Relaxed surfaces of RbClO4 (P-3m1)

Miller indices refer to the conventional cell with roughly a = 5.8 Å, c = 7.6 Å. A slab's termination, or an adsorbate's site, needn't be the most stable one. Unless it was free, the lattice is the bulk crystal's, which may come from another functional.

A (11-20) slab (8 Cl, 32 O and 8 Rb atoms), relaxed in r2SCAN+rVV10 with the first 20 atoms held:
48
Lattice="7.6287 0 0 0 10.4115 0 0 0 27.2808" pbc="T T F"
Cl 2.011 1.735 12.138
O 3.446 1.735 12.138
Rb 6.239 1.735 12.138
O 1.505 3.1 12.138
O 6.124 7.311 12.138
Rb 1.39 8.676 12.138
O 4.183 8.676 12.138
Cl 5.618 8.676 12.138
O 1.505 1.053 13.32
O 6.124 9.359 13.32
O 6.124 4.153 13.961
O 1.505 6.259 13.961
O 6.124 2.106 15.143
Rb 1.39 3.471 15.143
O 4.183 3.471 15.143
Cl 5.618 3.471 15.143
Cl 2.011 6.941 15.143
O 3.446 6.941 15.143
Rb 6.239 6.941 15.143
O 1.505 8.306 15.143
O 6.407 4.246 8.082
O 1.221 6.166 8.082
O 4.442 2.958 8.427
O 3.186 7.453 8.427
Cl 5.691 3.385 9.007
Cl 1.938 7.027 9.007
Rb 1.666 3.477 9.106
Rb 5.963 6.934 9.106
O 6.524 2.232 9.308
O 1.105 8.179 9.308
O 5.438 4.121 10.237
O 2.191 6.291 10.237
O 1.51 1.053 10.954
O 6.118 9.359 10.954
O 6.118 4.153 16.326
O 1.51 6.259 16.326
O 2.191 1.085 17.044
O 5.438 9.326 17.044
O 1.105 2.974 17.973
O 6.524 7.438 17.973
Rb 5.963 1.729 18.174
Rb 1.666 8.683 18.174
Cl 1.938 1.821 18.274
Cl 5.691 8.59 18.274
O 3.186 2.248 18.854
O 4.442 8.164 18.854
O 1.221 0.96 19.199
O 6.407 9.451 19.199

A (0001) slab (4 Cl, 16 O and 4 Rb atoms), relaxed in r2SCAN+rVV10 with the first 10 atoms held:
24
Lattice="6.0111 0 0 -3.0055 5.2058 0 0 0 28.3773" pbc="T T F"
Cl 3.006 1.735 12.178
O 1.823 1.053 12.684
O 4.188 1.053 12.684
O 3.006 3.1 12.684
Rb 0 3.471 12.799
Rb 3.006 1.735 15.579
O 0 2.106 15.693
O -1.182 4.153 15.693
O 1.182 4.153 15.693
Cl 0 3.471 16.199
Rb 3.006 1.735 8.002
O 0 2.103 8.053
O -1.184 4.154 8.053
O 1.184 4.154 8.053
Cl 0 3.471 8.545
O 0 3.471 9.985
O 3.006 1.735 10.743
O 0 3.471 17.634
O 3.006 1.735 18.392
Cl 3.006 1.735 19.832
O 1.821 1.051 20.325
O 4.19 1.051 20.325
O 3.006 3.103 20.325
Rb 0 3.471 20.375

A (10-10) slab (4 Cl, 16 O and 4 Rb atoms), relaxed in r2SCAN+rVV10 with the first 12 atoms held:
24
Lattice="6.0111 0 0 0 7.6287 0 0 0 24.206" pbc="T T F"
O 3.006 1.505 9.997
Rb 0 1.39 10.368
O 0 4.183 10.368
Cl 0 5.618 10.368
O 1.182 6.124 11.05
O 4.829 6.124 11.05
O 1.182 1.505 13.156
O 4.829 1.505 13.156
Cl 0 2.011 13.838
O 0 3.446 13.838
Rb 0 6.239 13.838
O 3.006 6.124 14.209
O 1.821 1.232 7.976
O 4.191 1.232 7.976
O 3.006 3.248 8.383
Cl 3.006 1.818 8.571
Rb 3.006 6.068 8.628
O 0 6.116 8.999
O 0 1.513 15.207
Rb 3.006 1.561 15.578
Cl 3.006 5.811 15.635
O 3.006 4.381 15.823
O 1.821 6.397 16.23
O 4.191 6.397 16.23

A (02-21) slab (10 Cl, 40 O and 10 Rb atoms), relaxed in r2SCAN+rVV10 with the first 24 atoms held:
60
Lattice="6.0111 0 0 -3.0055 16.1211 0 0 0 28.9617" pbc="T T F"
Cl 3.006 15.339 12.256
O 3.006 13.981 12.719
O -1.823 16.038 12.739
O 1.823 16.038 12.739
Rb 0 8.146 12.877
O 0 11.326 13.234
O 3.006 8.157 13.264
Rb 3.006 11.337 13.621
O 1.182 3.445 13.76
O 4.829 3.445 13.76
O 0 5.502 13.779
Cl 0 4.144 14.242
Cl 3.006 8.119 14.72
O 3.006 6.761 15.183
O 1.823 8.818 15.202
O 4.188 8.818 15.202
Rb 0 0.926 15.34
O 3.006 0.937 15.728
O 0 4.106 15.697
Rb 3.006 4.117 16.085
O -1.823 12.346 16.223
O 1.823 12.346 16.223
O 3.006 14.403 16.242
Cl 3.006 13.045 16.706
O 3.006 2.979 7.802
Rb 3.006 5.761 8.516
O 0 6.955 8.487
Cl 3.006 2.288 9.066
O 1.826 1.449 9.181
O 4.185 1.449 9.181
O 0 4.904 9.633
Cl 0 6.351 9.804
O 3.006 3.261 10.153
O -1.185 6.75 10.533
O 1.185 6.75 10.533
Rb 0 15.193 10.469
O 3.006 15.369 10.801
Rb 0 2.528 11.163
O 0 12.577 11.214
O -1.187 10.532 11.356
O 1.187 10.532 11.356
Cl 0 11.247 11.774
Cl 3.006 1.016 17.188
O 1.819 1.731 17.605
O 4.192 1.731 17.605
O 0 15.807 17.747
Rb 3.006 9.735 17.799
O 3.006 13.015 18.161
O 1.821 5.513 18.429
O 4.19 5.513 18.429
Rb 0 13.192 18.493
O 0 9.002 18.809
Cl 3.006 5.913 19.158
O 3.006 7.359 19.329
O -1.179 10.814 19.78
O 1.179 10.814 19.78
Cl 0 9.976 19.896
Rb 0 6.502 20.445
O 3.006 5.308 20.475
O 0 9.284 21.159

A (20-21) slab (10 Cl, 40 O and 10 Rb atoms), relaxed in r2SCAN+rVV10 with the first 24 atoms held:
60
Lattice="6.0111 0 0 3.0055 16.1211 0 0 0 28.2938" pbc="T T F"
Cl 6.011 11.416 11.855
O 6.011 1.02 11.975
O 3.006 14.863 12.64
O 4.829 11.675 12.665
O 7.193 11.675 12.665
Rb 6.011 3.663 12.877
Rb 6.011 14.635 12.953
O 3.006 3.435 13.19
O 4.829 6.623 13.166
O 7.193 6.623 13.166
O 3.006 1.157 13.855
Cl 6.011 6.882 13.975
Cl 3.006 2.515 14.319
O 6.011 8.24 14.438
O 1.823 2.774 15.128
O 4.188 2.774 15.128
O 6.011 5.962 15.103
Rb 6.011 10.883 15.34
Rb 3.006 5.734 15.417
O 4.829 13.843 15.629
O 7.193 13.843 15.629
O 3.006 10.655 15.654
O 3.006 8.377 16.319
Cl 6.011 14.102 16.438
Rb 3.006 5.453 8.025
O 6.011 5.119 8.157
O 1.825 8.156 8.37
O 4.186 8.156 8.37
O 6.011 2.878 8.945
Cl 3.006 8.682 9.04
O 3.006 10.119 8.993
Cl 6.011 4.248 9.336
O 1.181 4.567 10.131
O 4.83 4.567 10.131
O 3.006 8.218 10.417
Rb 3.006 12.6 10.442
Rb 6.011 7.456 10.555
O 6.011 12.339 10.725
O 4.191 15.515 10.711
O 7.831 15.515 10.711
O 6.011 10.063 11.383
Cl 3.006 15.782 11.5
Cl 3.006 9.736 16.794
O 6.011 15.455 16.911
O 4.191 10.003 17.583
O 7.831 10.003 17.583
O 6.011 13.179 17.568
Rb 3.006 1.941 17.739
O 6.011 1.179 17.877
Rb 3.006 12.918 17.852
O 1.824 4.83 18.163
O 4.187 4.83 18.163
Cl 3.006 5.149 18.958
Cl 6.011 0.715 19.254
O 3.006 6.519 19.349
O 3.006 15.399 19.301
O 1.181 1.241 19.924
O 4.83 1.241 19.924
O 3.006 4.278 20.137
Rb 6.011 3.944 20.269

A (0001) slab (4 Cl, 16 O and 4 Rb atoms), relaxed in r2SCAN+rVV10 with the first 12 atoms held:
24
Lattice="6.0111 0 0 -3.0055 5.2058 0 0 0 30.4198" pbc="T T F"
Rb 3.006 1.735 12.786
O 0 2.106 12.9
O -1.182 4.153 12.9
O 1.182 4.153 12.9
Cl 0 3.471 13.406
O 0 3.471 14.841
O 3.006 1.735 15.579
Cl 3.006 1.735 17.014
O 1.823 1.053 17.52
O 4.188 1.053 17.52
O 3.006 3.1 17.52
Rb 0 3.471 17.634
O 3.006 1.735 7.983
Cl 3.006 1.735 9.41
O 1.823 1.053 9.928
O 4.188 1.053 9.928
O 3.006 3.101 9.928
Rb 0 3.471 9.98
Rb 3.006 1.735 20.44
O 0 2.105 20.492
O -1.182 4.153 20.492
O 1.182 4.153 20.492
Cl 0 3.471 21.009
O 0 3.471 22.437

A (02-21) slab (10 Cl, 40 O and 10 Rb atoms), relaxed in r2SCAN+rVV10 with the first 26 atoms held:
60
Lattice="6.0111 0 0 -3.0055 16.1211 0 0 0 29.6597" pbc="T T F"
O 3.006 8.157 12.382
O 0 11.326 12.351
Rb 3.006 11.337 12.739
O 1.182 3.445 12.877
O 4.829 3.445 12.877
O 0 5.502 12.896
Cl 0 4.144 13.359
Cl 3.006 8.119 13.837
O 3.006 6.761 14.3
O 1.823 8.818 14.319
O 4.188 8.818 14.319
Rb 0 0.926 14.458
O 3.006 0.937 14.845
O 0 4.106 14.815
Rb 3.006 4.117 15.202
O -1.823 12.346 15.34
O 1.823 12.346 15.34
O 3.006 14.403 15.36
Cl 3.006 13.045 15.823
Cl 3.006 0.899 16.3
O 1.823 1.598 16.783
O 4.188 1.598 16.783
O 0 15.662 16.764
Rb 3.006 9.827 16.921
O 0 9.838 17.308
O 3.006 13.007 17.278
O 3.006 3.215 7.293
O 1.825 1.443 8.343
O 4.187 1.443 8.343
Cl 3.006 2.301 8.384
Rb 0 15.138 9.413
O 3.006 3.019 9.658
O 3.006 14.886 9.987
Rb 0 2.557 10.22
O 0 12.515 10.296
O -1.185 10.471 10.501
O 1.185 10.471 10.501
Cl 0 11.207 10.894
Cl 3.006 15.322 11.37
O 1.18 0.019 11.617
O 4.831 0.019 11.617
Rb 0 8.143 12.028
O 3.006 14.187 12.256
O 3.006 6.977 17.403
Rb 0 13.021 17.632
O 1.826 5.024 18.043
O 4.186 5.024 18.043
Cl 3.006 5.843 18.29
Cl 0 9.957 18.765
O -1.185 10.693 19.159
O 1.185 10.693 19.159
Rb 3.006 2.486 19.439
O 0 8.649 19.363
O 3.006 6.278 19.673
O 0 2.024 20.002
Rb 0 6.026 20.246
Cl 0 2.742 21.276
O 1.181 3.6 21.317
O 4.83 3.6 21.317
O 0 1.828 22.367

A (01-11) slab (6 Cl, 24 O and 6 Rb atoms), relaxed in r2SCAN+rVV10 with the first 20 atoms held:
36
Lattice="6.0111 0 0 -3.0055 9.2357 0 0 0 29.8175" pbc="T T F"
O 0 6.758 12.25
Cl 0 0.295 12.459
O 1.182 1.098 12.737
O 4.829 1.098 12.737
O -1.182 4.771 12.78
O 1.182 4.771 12.78
Cl 0 5.573 13.059
O 3.006 8.346 13.268
O 0 5.925 14.471
Rb 3.006 6.039 14.842
Rb 0 2.764 14.976
O 3.006 2.878 15.346
O 0 0.457 16.55
Cl 3.006 3.23 16.759
O 1.823 4.032 17.037
O 4.188 4.032 17.037
O -1.823 7.705 17.08
O 1.823 7.705 17.08
Cl 3.006 8.507 17.359
O 3.006 2.044 17.568
O 3.006 3.407 7.577
O 1.825 1.774 8.837
O 4.186 1.774 8.837
Cl 3.006 2.629 8.768
O 3.006 3.493 9.951
Rb 0 3.2 10.485
Rb 0 9.049 10.632
O 3.006 9.171 11.049
O 3.006 8.868 18.768
Rb 0 8.99 19.186
Rb 3.006 5.603 19.332
O 0 5.31 19.867
Cl 0 6.174 21.05
O -1.181 7.029 20.981
O 1.181 7.029 20.981
O 0 5.396 22.241

A (20-21) slab (10 Cl, 40 O and 10 Rb atoms), relaxed in r2SCAN+rVV10 with the first 32 atoms held:
60
Lattice="6.0111 0 0 3.0055 16.1211 0 0 0 30.1795" pbc="T T F"
O 1.182 4.455 12.376
O 4.829 4.455 12.376
O 3.006 7.643 12.351
Rb 3.006 12.564 12.588
Rb 6.011 7.415 12.665
O 6.011 12.336 12.901
O 4.188 15.524 12.877
O 7.835 15.524 12.877
O 6.011 10.058 13.567
Cl 3.006 15.783 13.686
Cl 6.011 11.416 14.03
O 6.011 1.02 14.15
O 4.829 11.675 14.839
O 7.193 11.675 14.839
O 3.006 14.863 14.815
Rb 6.011 3.663 15.051
Rb 6.011 14.635 15.128
O 4.829 6.623 15.34
O 7.193 6.623 15.34
O 3.006 3.435 15.365
O 3.006 1.157 16.03
Cl 6.011 6.882 16.15
Cl 3.006 2.515 16.493
O 6.011 8.24 16.613
O 1.823 2.774 17.303
O 4.188 2.774 17.303
O 6.011 5.962 17.278
Rb 6.011 10.883 17.515
Rb 3.006 5.734 17.592
O 3.006 10.655 17.828
O 4.829 13.843 17.804
O 7.193 13.843 17.804
O 1.818 1.106 8.045
O 4.193 1.106 8.045
Cl 3.006 1.416 8.803
O 3.006 2.823 9.155
O 3.006 0.623 10.034
Rb 6.011 0.305 10.093
Rb 3.006 5.368 10.088
O 6.011 5.124 10.442
O 1.819 8.283 10.417
O 4.192 8.283 10.417
O 6.011 2.845 11.103
Cl 3.006 8.549 11.203
Cl 6.011 4.198 11.567
O 3.006 9.919 11.661
O 3.006 8.379 18.519
Cl 6.011 14.1 18.612
Cl 3.006 9.749 18.976
O 6.011 15.454 19.077
O 6.011 13.174 19.738
O 4.192 10.015 19.762
O 7.83 10.015 19.762
O 6.011 1.554 20.146
Rb 3.006 1.872 20.087
Rb 3.006 12.93 20.091
O 3.006 15.475 21.024
Cl 6.011 0.761 21.377
O 1.187 1.07 22.134
O 4.824 1.07 22.134

A (10-10) slab (6 Cl, 24 O and 6 Rb atoms), relaxed in r2SCAN+rVV10 with the first 12 atoms held:
36
Lattice="6.0111 0 0 0 7.6287 0 0 0 29.4117" pbc="T T F"
O 1.182 1.505 13.156
O 4.829 1.505 13.156
Cl 0 2.011 13.838
O 0 3.446 13.838
Rb 0 6.239 13.838
O 3.006 6.124 14.209
O 0 1.505 15.203
Rb 3.006 1.39 15.574
O 3.006 4.183 15.574
Cl 3.006 5.618 15.574
O 1.823 6.124 16.256
O 4.188 6.124 16.256
O 3.006 3.418 7.304
O 1.827 1.532 8.139
O 4.184 1.532 8.139
Cl 3.006 2.368 8.291
Rb 3.006 6.256 8.297
O 0 5.574 8.912
O 3.006 2.963 9.623
Rb 0 2.138 10.343
Cl 0 6.067 10.278
O 1.181 6.878 10.507
O 4.83 6.878 10.507
O 0 4.947 11.197
O 3.006 2.682 18.215
O 1.825 0.75 18.904
O 4.186 0.75 18.904
Cl 3.006 1.562 19.133
Rb 3.006 5.491 19.069
O 0 4.666 19.789
O 3.006 2.055 20.5
Rb 0 1.373 21.114
Cl 0 5.261 21.121
O 1.179 6.097 21.273
O 4.832 6.097 21.273
O 0 4.211 22.108

A (11-20) slab (12 Cl, 48 O and 12 Rb atoms), relaxed in r2SCAN+rVV10 with the first 24 atoms held:
72
Lattice="7.6287 0 0 0 10.4115 0 0 0 33.2919" pbc="T T F"
O 6.124 4.153 13.961
O 1.505 6.259 13.961
O 6.124 2.106 15.143
Rb 1.39 3.471 15.143
O 4.183 3.471 15.143
Cl 5.618 3.471 15.143
Cl 2.011 6.941 15.143
O 3.446 6.941 15.143
Rb 6.239 6.941 15.143
O 1.505 8.306 15.143
O 6.124 4.153 16.325
O 1.505 6.259 16.325
O 1.505 1.053 16.967
O 6.124 9.359 16.967
Cl 2.011 1.735 18.149
O 3.446 1.735 18.149
Rb 6.239 1.735 18.149
O 1.505 3.1 18.149
O 6.124 7.311 18.149
Rb 1.39 8.676 18.149
O 4.183 8.676 18.149
Cl 5.618 8.676 18.149
O 1.505 1.053 19.331
O 6.124 9.359 19.331
O 6.406 4.267 8.053
O 1.223 6.145 8.053
O 4.462 2.934 8.343
O 3.167 7.478 8.343
Cl 5.682 3.392 8.958
Cl 1.947 7.02 8.958
Rb 1.686 3.461 9.076
Rb 5.943 6.951 9.076
O 6.532 2.26 9.288
O 1.096 8.151 9.288
O 5.371 4.125 10.178
O 2.257 6.287 10.178
O 1.592 1.014 10.923
O 6.037 9.397 10.923
Cl 1.964 1.733 12.13
Rb 6.176 1.787 12.11
O 1.396 3.073 12.072
O 6.233 7.338 12.072
Rb 1.453 8.625 12.11
Cl 5.665 8.679 12.13
O 3.395 1.812 12.241
O 4.234 8.599 12.241
O 1.407 1.043 13.281
O 6.222 9.369 13.281
O 6.222 4.163 20.01
O 1.407 6.249 20.01
O 4.234 3.394 21.051
O 3.395 7.018 21.051
O 6.233 2.132 21.22
Rb 1.453 3.419 21.182
Cl 5.665 3.473 21.162
Cl 1.964 6.938 21.162
Rb 6.176 6.993 21.182
O 1.396 8.279 21.22
O 6.037 4.191 22.369
O 1.592 6.22 22.369
O 2.257 1.081 23.114
O 5.371 9.331 23.114
O 1.096 2.946 24.004
O 6.532 7.466 24.004
Rb 5.943 1.745 24.216
Rb 1.686 8.667 24.216
Cl 1.947 1.814 24.334
Cl 5.682 8.598 24.334
O 3.167 2.272 24.949
O 4.462 8.14 24.949
O 1.223 0.939 25.238
O 6.406 9.473 25.238
